Relaxed structures from a DFT study of S substituting for Si at the coincidence interface of B20 CoSi(001) with O-terminated α-quartz SiO2(0001)

They can include metastable forms and reference structures, such as a clean host or a free molecule. Learned potentials proposed many of the starting structures, and made any amorphous part.

A periodic cell (Co81O84SSi115), relaxed in r2SCAN with the first 53 atoms held:
281
Lattice="8.7644 0 0 -4.3822 17.5288 0 0.4487 0.4788 22.386" pbc="T T T"
Si 4.961 2.106 0.055
Si 5.24 7.024 0.192
Co 1.742 8.999 0.379
Si 0.798 11.449 0.407
Si 0.875 2.585 0.453
Si -3.545 15.672 0.505
Si 0.904 15.664 0.513
Co 1.72 0.313 0.612
Co 6.08 4.742 0.554
Co 1.71 4.808 0.555
Si 0.775 6.864 0.585
Co 6.117 9.206 0.722
Co 1.696 13.531 0.729
Co 6.09 0.322 0.773
Co -2.66 13.545 0.801
Si -0.496 4.602 1.247
Si 8.269 0.207 1.279
Si -0.508 8.976 1.32
Si 3.877 13.313 1.329
Si 3.868 0.141 1.441
Co 3.057 2.437 1.383
Si 3.843 4.599 1.356
Co -1.408 6.84 1.446
Co 3.075 6.915 1.446
Si 3.875 9.056 1.356
Co -1.292 11.284 1.366
Si -0.504 13.457 1.439
Co 7.423 2.461 1.516
Co 2.893 11.208 1.535
Co -1.381 15.606 1.588
Co 3.031 15.618 1.562
Si 5.923 9.866 20.24
Si 1.779 1.91 20.289
Si 1.935 6.838 20.293
Si 1.665 12.05 20.29
Si -2.712 14.77 20.303
Si 1.408 17.558 20.334
Si 5.902 5.007 20.362
O 5.599 11.293 20.96
O 2.257 5.487 21.055
O 2.32 0.68 21.152
O 5.605 1.396 21.216
O 0.958 2.953 21.24
O -2.026 13.551 21.185
O 5.63 6.295 21.336
O 5.339 15.816 21.296
O 1.158 16.252 21.252
O 1.503 8 21.426
O 6.083 8.739 21.401
O 1.635 10.843 21.438
O 1.351 13.187 21.415
O 6.093 3.86 21.544
Si -2.283 12.115 22.076
Co 0.833 1.565 2.688
Co 5.188 1.59 2.738
Si 1.704 3.798 2.69
Si 6.033 3.793 2.653
Co 0.836 5.943 2.71
Co 5.182 5.953 2.685
Si 1.687 8.198 2.692
Si 6.04 8.171 2.728
Co 0.757 10.284 2.694
Co 5.203 10.337 2.788
Si -2.725 12.512 2.774
Si 1.662 12.565 2.793
Co 0.811 14.725 2.85
Co 5.155 14.71 2.789
Si -2.724 16.944 2.786
Si 1.686 16.942 2.816
Si -1.333 5.95 3.525
Si 3.062 5.976 3.541
Si -1.351 10.356 3.546
Si 3.048 1.588 3.56
Si 7.437 1.589 3.57
Co -0.409 3.727 3.595
Co 3.929 3.717 3.602
Co -0.445 8.096 3.617
Co 3.939 8.116 3.635
Si 3.046 10.346 3.58
Si -1.343 14.736 3.647
Si 3.041 14.729 3.637
Co -0.451 12.483 3.679
Co 3.919 12.471 3.667
Co -0.446 16.873 3.71
Co 3.938 16.877 3.689
Co 1.732 0.276 4.94
Si 5.252 2.408 4.934
Co 1.751 4.636 4.873
Co 6.124 4.63 4.857
Si 0.878 6.778 4.927
Si 5.252 6.765 4.919
Co 1.732 9.025 4.884
Co 6.103 9.02 4.899
Co -2.646 13.407 4.942
Co 6.122 0.266 4.956
Si 0.868 2.403 4.951
Si 0.858 11.156 4.964
Si 5.252 11.165 4.984
Co 1.741 13.399 4.985
Si -3.531 15.562 5.015
Si 0.876 15.56 5.056
Si -0.502 4.598 5.727
Si 3.883 4.582 5.737
Si -0.531 8.977 5.74
Si 3.847 0.225 5.842
Si 8.242 0.219 5.82
Co 3.003 2.437 5.834
Co 7.394 2.464 5.796
Co -1.379 6.817 5.766
Co 3.015 6.828 5.799
Si 3.869 8.974 5.768
Co -1.374 11.228 5.849
Co 2.977 11.21 5.844
Si 3.895 13.322 5.772
Si -0.488 13.382 5.819
Co -1.386 15.633 5.871
Co 3.003 15.596 5.95
Co 0.768 1.543 7.108
Co 5.177 1.562 7.065
Si 1.688 3.746 7.123
Co 0.83 5.907 7.067
Co 5.201 5.908 7.063
Si 1.696 8.121 7.14
Si 6.059 8.145 7.098
Co 0.814 10.227 7.068
Co 5.165 10.291 7.112
Si 6.088 3.743 7.166
Si -2.72 12.54 7.188
Co 0.9 14.68 7.187
Co 5.124 14.707 7.154
Si -2.716 16.936 7.229
Si 1.631 12.419 7.343
Si 1.629 17.032 7.275
Co 3.939 3.748 7.921
Si 3.049 5.95 7.93
Si 7.466 5.991 7.923
Co -0.453 8.088 7.934
Si 3.002 10.288 7.931
Si -1.344 14.675 7.862
Si 7.38 1.569 7.969
Co -0.42 3.774 7.958
Co 3.905 8.073 8.044
Si -1.239 10.421 8.033
Co 3.902 12.51 7.984
Co -0.537 12.595 8.028
S 3.022 14.753 8.031
Si 3.133 1.606 8.077
Co 3.867 16.924 8.071
Co -0.475 16.865 8.198
Co 1.669 0.363 9.247
Co 6.177 4.717 9.206
Co 6.141 9.056 9.169
Co 1.715 4.655 9.26
Si 5.313 6.8 9.329
Co -2.736 13.371 9.325
Si 0.837 6.812 9.422
Co 1.775 8.927 9.386
Si 5.233 11.128 9.425
Co 1.782 16.02 9.384
Si 0.788 2.442 9.52
Co 0.679 11.119 9.463
Co 1.998 13.418 9.526
Co 5.458 0.847 9.594
Si -2.557 15.691 9.743
Co 4.047 15.039 9.806
Co 7.229 2.64 9.871
Si 4.043 4.683 9.922
Co -0.438 14.673 9.869
Si -0.495 9.124 9.984
Co 2.94 11.113 9.958
Co 3.072 2.53 10.107
Co -1.312 6.998 10.129
Si 4.018 9.046 10.14
Si -0.492 4.732 10.163
Co 2.99 6.69 10.218
Si 3.229 17.641 10.192
Si -0.888 12.515 10.389
Si -0.865 17.723 10.488
Si 4.101 12.943 10.576
Si 1.712 14.795 11.244
Si 5.686 2.126 11.385
Si 1.91 5.114 11.411
Si 1.586 10.031 11.4
O 4.042 8.086 11.571
O 3.822 17.687 11.748
O 0.219 4.953 11.885
O 0.188 15.006 11.927
O 4.26 2.746 12
O 7.138 6.803 11.987
O -1.237 12.134 11.97
O -1.116 17.203 12.059
O 0.141 9.943 12.23
O 4.299 12.777 12.206
O 2.553 14.722 12.646
O 2.513 9.769 12.747
O 6.517 1.879 12.791
O 2.537 4.525 12.79
Si -0.684 5.974 12.933
Si -0.46 16.062 13.009
Si 7.87 1.009 13.094
Si 3.613 8.633 13.066
Si -0.559 11.156 13.067
Si 3.646 3.48 13.331
Si 3.656 13.748 13.324
O 0.342 1.948 13.572
O 0.455 6.829 13.691
O 4.858 9.294 13.812
O 0.523 12.026 13.89
O 4.793 14.679 13.946
O 0.641 16.791 13.919
O 7.347 4.984 13.975
O 2.994 7.442 13.962
O -1.448 15.225 13.965
O 4.782 4.284 14.109
O -1.568 10.427 14.064
O 2.907 2.364 14.213
O 3.139 17.538 14.314
O 2.987 12.833 14.463
Si 1.421 2.051 14.788
Si 1.63 7.073 14.765
Si 6.032 9.654 14.847
Si 6.136 4.558 14.949
Si -2.66 14.647 14.867
Si 1.769 17.078 15.036
Si 1.617 12.241 15.061
O -2.396 13.147 15.438
O 1.474 0.626 15.518
O 6.556 8.287 15.538
O 1.872 5.743 15.631
O 6.539 3.204 15.72
O 1.208 8.296 15.727
O 1.972 10.83 15.744
O 1.061 3.23 15.831
O 2.089 15.713 15.828
O 5.63 0.723 16.024
O 5.84 5.76 15.983
O 5.513 10.673 15.988
O -2.937 15.58 16.141
O 1.042 13.293 16.152
Si 1.48 9.592 16.643
Si 5.882 12.122 16.607
Si 1.438 4.568 16.656
Si 6.106 7.201 16.657
Si -3.006 17.081 16.711
Si 6.007 2.106 16.787
Si 1.478 14.669 16.898
O 4.722 7.692 17.331
O 4.528 12.633 17.32
O 0.099 10.005 17.368
O 4.705 2.696 17.528
O 0.105 4.98 17.47
O 4.362 17.229 17.514
O 2.696 4.377 17.646
O 0.167 15.329 17.555
O -1.702 17.273 17.637
O 2.629 9.281 17.725
O -1.68 11.954 17.688
O 7.201 1.844 17.835
O 7.275 7.066 17.767
O 2.617 14.348 18
Si 3.818 8.458 18.425
Si -0.637 10.964 18.432
Si 3.785 3.573 18.528
Si -0.536 6.005 18.543
Si 3.781 13.369 18.545
Si -0.67 16.365 18.479
Si 8.171 0.785 18.581
O 0.7 1.546 19.132
O 0.345 17.438 19.13
O 4.732 9.517 19.233
O 0.458 11.846 19.238
O 4.744 4.628 19.327
O 0.651 6.79 19.287
O 4.903 14.188 19.343
O 3.203 7.395 19.454
O -1.437 10.007 19.463
O 3.051 12.267 19.503
O -1.505 15.44 19.495
O 3.047 2.629 19.577
O 7.3 5.186 19.591
O 2.912 17.573 19.721

A periodic cell (Co81O84SSi115, net moment 22.2 μB), relaxed in r2SCAN with the first 53 atoms held:
281
Lattice="8.7644 0 0 -4.3822 17.5288 0 0.4487 0.4788 22.386" pbc="T T T"
Si 4.961 2.106 0.055
Si 5.24 7.024 0.192
Co 1.742 8.999 0.379
Si 0.798 11.449 0.407
Si 0.875 2.585 0.453
Si -3.545 15.672 0.505
Si 0.904 15.664 0.513
Co 1.72 0.313 0.612
Co 6.08 4.742 0.554
Co 1.71 4.808 0.555
Si 0.775 6.864 0.585
Co 6.117 9.206 0.722
Co 1.696 13.531 0.729
Co 6.09 0.322 0.773
Co -2.66 13.545 0.801
Si -0.496 4.602 1.247
Si 8.269 0.207 1.279
Si -0.508 8.976 1.32
Si 3.877 13.313 1.329
Si 3.868 0.141 1.441
Co 3.057 2.437 1.383
Si 3.843 4.599 1.356
Co -1.408 6.84 1.446
Co 3.075 6.915 1.446
Si 3.875 9.056 1.356
Co -1.292 11.284 1.366
Si -0.504 13.457 1.439
Co 7.423 2.461 1.516
Co 2.893 11.208 1.535
Co -1.381 15.606 1.588
Co 3.031 15.618 1.562
Si 5.923 9.866 20.24
Si 1.779 1.91 20.289
Si 1.935 6.838 20.293
Si 1.665 12.05 20.29
Si -2.712 14.77 20.303
Si 1.408 17.558 20.334
Si 5.902 5.007 20.362
O 5.599 11.293 20.96
O 2.257 5.487 21.055
O 2.32 0.68 21.152
O 5.605 1.396 21.216
O 0.958 2.953 21.24
O -2.026 13.551 21.185
O 5.63 6.295 21.336
O 5.339 15.816 21.296
O 1.158 16.252 21.252
O 1.503 8 21.426
O 6.083 8.739 21.401
O 1.635 10.843 21.438
O 1.351 13.187 21.415
O 6.093 3.86 21.544
Si -2.283 12.115 22.076
Co 0.813 1.559 2.699
Si 1.701 3.797 2.692
Si 6.031 3.772 2.681
Co 0.805 5.924 2.732
Co 5.169 5.915 2.716
Si 6.025 8.148 2.747
Si 1.686 8.171 2.708
Co 0.767 10.275 2.67
Co 5.179 1.572 2.752
Co 5.172 10.332 2.795
Si -2.742 12.509 2.773
Si 1.651 12.555 2.795
Co 5.142 14.701 2.799
Si -2.726 16.942 2.784
Si 1.679 16.927 2.801
Co 0.783 14.707 2.853
Si -1.34 5.959 3.535
Si -1.371 10.347 3.54
Si 3.032 1.589 3.56
Si 7.433 1.588 3.565
Co -0.421 3.71 3.642
Co 3.93 3.713 3.619
Si 3.042 5.969 3.554
Co -0.438 8.106 3.636
Co 3.925 8.1 3.647
Si 3.03 10.339 3.586
Si -1.365 14.727 3.646
Si 3.03 14.728 3.624
Co -0.449 12.466 3.684
Co 3.898 12.477 3.711
Co -0.44 16.876 3.709
Co 3.927 16.876 3.705
Co 1.721 0.27 4.933
Co 6.131 0.28 4.924
Si 5.229 2.41 4.95
Co 1.736 4.633 4.883
Co 6.126 4.627 4.855
Si 5.234 6.761 4.949
Co 1.716 9.045 4.894
Co 6.085 9.013 4.905
Co -2.679 13.409 4.935
Si 0.868 2.395 4.973
Si 0.857 6.767 4.952
Si 0.824 11.154 4.992
Si 5.237 11.166 4.997
Co 1.725 13.411 4.97
Si -3.541 15.555 5.021
Si 0.829 15.556 5.05
Si 3.83 0.203 5.844
Si 8.254 0.225 5.842
Co 2.998 2.426 5.834
Co 7.357 2.466 5.793
Si -0.507 4.603 5.76
Si 3.865 4.573 5.764
Co -1.389 6.815 5.787
Co 2.992 6.819 5.814
Si -0.55 8.977 5.765
Si 3.853 8.955 5.787
Co -1.398 11.209 5.85
Si -0.552 13.362 5.843
Si 3.853 13.358 5.839
Co 2.931 11.238 5.874
Co -1.413 15.617 5.874
Co 2.95 15.634 5.879
Co 5.191 1.52 7.05
Co 0.799 1.532 7.133
Si 1.697 3.734 7.143
Co 0.836 5.895 7.098
Co 5.185 5.88 7.08
Si 6.045 8.132 7.121
Co 0.815 10.226 7.087
Co 5.13 10.286 7.112
Co 5.119 14.69 7.147
Si 6.082 3.73 7.209
Si 1.69 8.111 7.167
Si -2.728 12.545 7.209
Co 0.798 14.667 7.161
Si -2.743 16.895 7.294
Si 1.663 16.952 7.307
Si 1.64 12.476 7.428
Si 7.378 1.578 7.945
Si 7.461 5.981 7.944
Si -1.427 14.716 7.948
Si 3.116 1.541 8.034
Co 3.927 3.696 7.967
Co -0.407 3.775 7.961
Si 3.037 5.934 7.952
Co -0.457 8.09 7.951
Si 2.993 10.282 7.962
Si -1.26 10.405 8.032
Co 3.914 12.459 8.017
Co -0.555 12.571 8.041
Si 2.977 14.715 7.991
Co 3.897 8.065 8.066
Co -0.456 16.848 8.116
Co 3.846 16.951 8.081
Co 6.181 4.706 9.25
Co 6.124 9.062 9.181
Co 1.731 4.603 9.308
Si 5.312 6.811 9.349
Co 1.718 0.309 9.363
Si 0.828 6.795 9.446
Co 1.735 8.927 9.381
Co -2.76 13.403 9.369
Si 0.744 2.39 9.535
Co 0.65 11.133 9.502
Si 5.239 11.141 9.49
Co 1.666 16.005 9.523
Co 5.701 0.762 9.566
Co 1.925 13.436 9.579
Co 4.193 15.233 9.834
Co 7.226 2.68 9.869
Si 4.052 4.711 9.926
Si -0.524 9.092 10.02
Co 2.926 11.091 9.997
Co -0.551 14.913 9.988
Co -1.322 6.975 10.139
Si 7.976 0.353 10.207
Co 3.06 2.417 10.205
Si -0.474 4.73 10.204
Co 2.981 6.688 10.232
Si 4.006 9.058 10.158
Si -0.99 12.455 10.38
Si 4.005 12.967 10.537
Si -0.586 17.386 10.45
S -2.602 15.396 10.687
Si 5.769 2.092 11.391
Si 1.915 5.126 11.444
Si 1.604 10.031 11.449
Si 1.584 14.698 11.356
O 4.034 8.076 11.576
O 3.917 17.688 11.83
O 4.302 2.739 11.939
O 0.235 4.964 11.925
O 7.118 6.783 12.013
O -1.251 12.162 11.989
O -0.841 17.225 12.106
O 4.321 12.887 12.157
O 0.152 14.833 12.189
O 0.151 9.987 12.263
O 2.611 14.81 12.624
O 6.512 1.804 12.835
O 2.579 4.51 12.795
O 2.496 9.711 12.803
Si -0.674 5.993 12.959
Si 3.626 8.601 13.085
Si -0.568 11.188 13.09
Si -0.415 16.047 13.144
Si 7.903 0.999 13.158
Si 3.694 3.453 13.3
Si 3.67 13.799 13.315
O 0.347 1.985 13.621
O 0.472 6.869 13.685
O 4.87 9.281 13.815
O 0.495 12.062 13.927
O 7.394 5.006 14.028
O 3.031 7.401 13.986
O 4.779 14.702 14.012
O 4.843 4.242 14.071
O -1.58 10.447 14.074
O -1.496 15.354 14.107
O 0.701 16.723 14.071
O 2.944 2.34 14.178
O 2.972 12.84 14.402
O 3.199 17.539 14.39
Si 1.47 2.046 14.798
Si 1.642 7.085 14.773
Si 6.03 9.663 14.858
Si 6.156 4.564 14.959
Si -2.692 14.685 14.95
Si 1.623 12.273 15.062
Si 1.845 17.077 15.137
O 1.527 0.608 15.504
O -2.4 13.174 15.478
O 1.841 5.753 15.643
O 6.562 8.303 15.557
O 1.237 8.326 15.718
O 6.559 3.228 15.758
O 1.982 10.868 15.758
O 1.138 3.211 15.863
O 5.803 5.776 15.965
O 5.497 10.687 15.989
O 2.202 15.737 15.953
O 5.689 0.737 16.096
O 1.074 13.335 16.154
O -3.013 15.577 16.245
Si 1.487 9.619 16.643
Si 5.865 12.13 16.623
Si 1.438 4.575 16.674
Si 6.095 7.205 16.658
Si -3.029 17.109 16.732
Si 6.006 2.146 16.83
Si 1.493 14.686 16.948
O 4.714 7.704 17.331
O 4.502 12.64 17.325
O 0.096 10.019 17.361
O 4.665 2.727 17.505
O 0.083 4.956 17.468
O 0.155 15.357 17.539
O 4.319 17.33 17.479
O 2.683 4.432 17.686
O 2.625 9.302 17.735
O -1.701 11.952 17.709
O -1.735 17.294 17.676
O 7.262 7.047 17.766
O 7.161 1.931 17.933
O 2.571 14.323 18.096
Si 3.813 8.469 18.427
Si -0.639 10.969 18.435
Si 3.771 3.595 18.536
Si -0.537 5.994 18.542
Si -0.682 16.377 18.484
Si 8.147 0.835 18.599
Si 3.773 13.356 18.574
O 0.695 1.562 19.142
O 0.339 17.444 19.135
O 4.735 9.528 19.229
O 0.464 11.858 19.227
O 4.749 4.637 19.323
O 0.662 6.777 19.268
O 4.903 14.181 19.351
O 3.203 7.408 19.461
O -1.429 10.011 19.473
O 3.071 12.237 19.532
O -1.501 15.435 19.498
O 3.045 2.638 19.58
O 7.309 5.188 19.609
O 2.912 17.573 19.724

A periodic cell (Co81O84SSi115, net moment 19.4 μB), relaxed in r2SCAN with the first 53 atoms held:
281
Lattice="8.7644 0 0 -4.3822 17.5288 0 0.4487 0.4788 22.386" pbc="T T T"
Si 4.961 2.106 0.055
Si 5.24 7.024 0.192
Co 1.742 8.999 0.379
Si 0.798 11.449 0.407
Si 0.875 2.585 0.453
Si -3.545 15.672 0.505
Si 0.904 15.664 0.513
Co 1.72 0.313 0.612
Co 6.08 4.742 0.554
Co 1.71 4.808 0.555
Si 0.775 6.864 0.585
Co 6.117 9.206 0.722
Co 1.696 13.531 0.729
Co 6.09 0.322 0.773
Co -2.66 13.545 0.801
Si -0.496 4.602 1.247
Si 8.269 0.207 1.279
Si -0.508 8.976 1.32
Si 3.877 13.313 1.329
Si 3.868 0.141 1.441
Co 3.057 2.437 1.383
Si 3.843 4.599 1.356
Co -1.408 6.84 1.446
Co 3.075 6.915 1.446
Si 3.875 9.056 1.356
Co -1.292 11.284 1.366
Si -0.504 13.457 1.439
Co 7.423 2.461 1.516
Co 2.893 11.208 1.535
Co -1.381 15.606 1.588
Co 3.031 15.618 1.562
Si 5.923 9.866 20.24
Si 1.779 1.91 20.289
Si 1.935 6.838 20.293
Si 1.665 12.05 20.29
Si -2.712 14.77 20.303
Si 1.408 17.558 20.334
Si 5.902 5.007 20.362
O 5.599 11.293 20.96
O 2.257 5.487 21.055
O 2.32 0.68 21.152
O 5.605 1.396 21.216
O 0.958 2.953 21.24
O -2.026 13.551 21.185
O 5.63 6.295 21.336
O 5.339 15.816 21.296
O 1.158 16.252 21.252
O 1.503 8 21.426
O 6.083 8.739 21.401
O 1.635 10.843 21.438
O 1.351 13.187 21.415
O 6.093 3.86 21.544
Si -2.283 12.115 22.076
Co 0.812 1.559 2.7
Si 1.7 3.799 2.689
Si 6.035 3.771 2.693
Co 0.808 5.933 2.726
Co 5.168 5.912 2.708
Si 6.025 8.148 2.741
Si 1.686 8.173 2.703
Co 0.77 10.276 2.666
Co 5.181 1.574 2.76
Co 5.173 10.335 2.79
Si -2.74 12.514 2.773
Si 1.657 12.561 2.794
Co 5.143 14.703 2.802
Si -2.726 16.947 2.789
Si 1.681 16.932 2.81
Co 0.785 14.711 2.854
Si -1.344 5.948 3.531
Si 3.043 5.97 3.548
Si -1.368 10.35 3.531
Si 3.029 1.591 3.565
Si 7.435 1.594 3.58
Co -0.416 3.722 3.613
Co 3.927 3.706 3.631
Co -0.442 8.108 3.628
Co 3.928 8.105 3.641
Si 3.032 10.344 3.583
Si -1.364 14.735 3.645
Si 3.03 14.736 3.63
Co -0.446 12.467 3.672
Co 3.9 12.482 3.711
Co -0.448 16.886 3.712
Co 3.928 16.88 3.707
Co 1.713 0.289 4.949
Co 6.114 0.278 4.935
Co 1.736 4.637 4.88
Co 6.104 4.626 4.87
Si 0.857 6.772 4.935
Si 5.236 6.764 4.933
Co 1.715 9.049 4.886
Co 6.091 9.021 4.892
Co -2.674 13.411 4.937
Si 0.857 2.41 4.965
Si 5.229 2.404 4.979
Si 0.833 11.157 4.984
Si 5.238 11.169 4.99
Co 1.726 13.409 4.969
Si -3.547 15.56 5.021
Si 0.835 15.569 5.055
Si -0.519 4.602 5.735
Co 7.375 2.465 5.826
Si 3.862 4.594 5.772
Co -1.385 6.829 5.765
Co 2.981 6.831 5.799
Si -0.541 8.985 5.756
Si 3.85 8.959 5.778
Co -1.39 11.21 5.838
Si -0.516 13.357 5.807
Si 3.858 13.369 5.839
Si 3.827 0.22 5.857
Si 8.223 0.224 5.851
Co 2.995 2.461 5.865
Co 2.939 11.238 5.871
Co -1.406 15.635 5.856
Co 2.945 15.635 5.884
Co 5.134 1.521 7.111
Co 0.761 1.558 7.123
Si 1.681 3.756 7.147
Co 0.812 5.896 7.075
Co 5.187 5.913 7.062
Si 6.055 8.15 7.097
Co 0.821 10.233 7.087
Co 5.13 10.28 7.103
Si 6.039 3.724 7.194
Si 1.692 8.119 7.16
Si -2.735 12.52 7.188
Co 0.828 14.673 7.196
Co 5.138 14.705 7.162
Si -2.763 16.919 7.245
Si 1.623 16.951 7.338
Si 1.655 12.471 7.42
Si -1.403 14.627 7.814
Co -0.447 3.76 7.945
Si 3.022 5.947 7.94
Si -1.3 6.008 7.917
Si 7.329 1.572 7.966
Co -0.447 8.103 7.951
Si 2.997 10.286 7.972
Si -1.254 10.403 8.023
Co 3.924 12.455 8.012
Co -0.547 12.56 8.014
Si 3.005 14.7 7.981
Si 3.093 1.614 8.076
Co 3.901 3.809 8.088
Co 3.899 8.061 8.06
Co 3.84 16.959 8.108
Co -0.532 16.779 8.26
Co 6.209 4.737 9.199
Co 6.141 9.064 9.168
Co 1.673 0.361 9.288
Co 1.621 4.627 9.269
Si 5.361 6.843 9.273
Co 1.753 8.921 9.387
Co -2.724 13.387 9.352
Si 0.742 2.433 9.532
Si 0.815 6.803 9.454
Co 0.684 11.136 9.513
Si 5.238 11.113 9.468
Co 1.726 15.955 9.505
Co 5.696 0.682 9.609
Co 2.001 13.4 9.589
Si -2.441 15.693 9.704
Co -0.263 14.503 9.765
Co 7.237 2.642 9.895
Co 4.136 15.167 9.872
Si -0.507 9.112 10.028
Co 2.977 11.077 10.023
S 4.262 4.681 10.119
Si 8.065 0.385 10.224
Co 3.061 2.576 10.175
Si -0.523 4.721 10.212
Co 2.989 6.619 10.185
Co -1.319 7.001 10.155
Si 4.023 9.019 10.167
Si -1.043 12.339 10.393
Si -0.744 17.664 10.468
Si 4.095 12.95 10.582
Si 5.79 2.022 11.442
Si 1.878 5.025 11.421
Si 1.639 14.681 11.358
Si 1.655 10.025 11.466
O 4.072 8.042 11.582
O 3.987 17.66 11.844
O 0.209 4.936 11.935
O 7.134 6.79 12.022
O -1.3 12.068 12.007
O -1.048 17.11 12.021
O 4.323 2.567 12.06
O 0.169 14.849 12.108
O 4.357 12.83 12.212
O 0.196 9.961 12.273
O 2.62 14.751 12.659
O 2.578 4.421 12.756
O 2.539 9.682 12.819
O 6.597 1.794 12.857
Si -0.659 5.997 12.969
Si 3.672 8.571 13.09
Si -0.542 11.147 13.104
Si -0.432 16.033 13.07
Si 7.969 0.97 13.174
Si 3.716 3.416 13.323
Si 3.698 13.758 13.351
O 0.408 1.955 13.64
O 0.515 6.865 13.661
O 4.927 9.256 13.801
O 0.526 12.071 13.886
O 0.694 16.803 13.919
O 4.855 4.279 14.037
O 3.072 7.383 14.009
O 4.813 14.691 14.003
O 7.406 5.04 14.063
O -1.503 10.399 14.133
O -1.446 15.304 14.084
O 2.979 2.369 14.293
O 3.216 17.502 14.389
O 3 12.825 14.46
Si 1.493 2.031 14.849
Si 1.671 7.053 14.77
Si 6.063 9.632 14.87
Si -2.653 14.657 14.939
Si 6.152 4.57 14.959
Si 1.624 12.246 15.061
Si 1.807 17.076 15.059
O 1.539 0.577 15.523
O -2.382 13.142 15.463
O 1.844 5.694 15.607
O 6.575 8.269 15.574
O 6.539 3.215 15.736
O 1.256 8.268 15.747
O 1.954 10.821 15.726
O 1.104 3.17 15.922
O 2.091 15.705 15.851
O 5.656 0.726 16.036
O 5.787 5.754 15.995
O 5.506 10.663 15.985
O 1.056 13.286 16.166
O -2.965 15.547 16.236
Si 1.484 9.586 16.643
Si 5.879 12.107 16.617
Si 1.438 4.556 16.681
Si 6.087 7.185 16.676
Si -3.01 17.073 16.744
Si 5.999 2.118 16.799
Si 1.475 14.664 16.916
O 4.706 7.704 17.332
O 4.522 12.622 17.324
O 0.096 9.988 17.366
O 4.678 2.699 17.514
O 0.094 4.968 17.475
O 4.341 17.271 17.502
O 0.157 15.322 17.559
O 2.697 4.423 17.678
O 2.628 9.312 17.739
O -1.686 11.935 17.699
O -1.719 17.274 17.684
O 7.245 7.037 17.793
O 7.174 1.874 17.874
O 2.611 14.345 18.022
Si 3.811 8.472 18.43
Si -0.631 10.952 18.434
Si 3.781 3.583 18.531
Si -0.669 16.36 18.493
Si 8.158 0.808 18.59
Si -0.537 5.992 18.555
Si 3.782 13.365 18.551
O 0.695 1.556 19.138
O 0.352 17.436 19.127
O 4.733 9.53 19.231
O 0.469 11.844 19.225
O 4.757 4.63 19.316
O 0.658 6.784 19.275
O 4.909 14.19 19.337
O 3.201 7.408 19.46
O -1.429 10.004 19.475
O 3.059 12.267 19.517
O -1.49 15.433 19.516
O 3.045 2.636 19.579
O 7.318 5.176 19.621
O 2.914 17.575 19.728
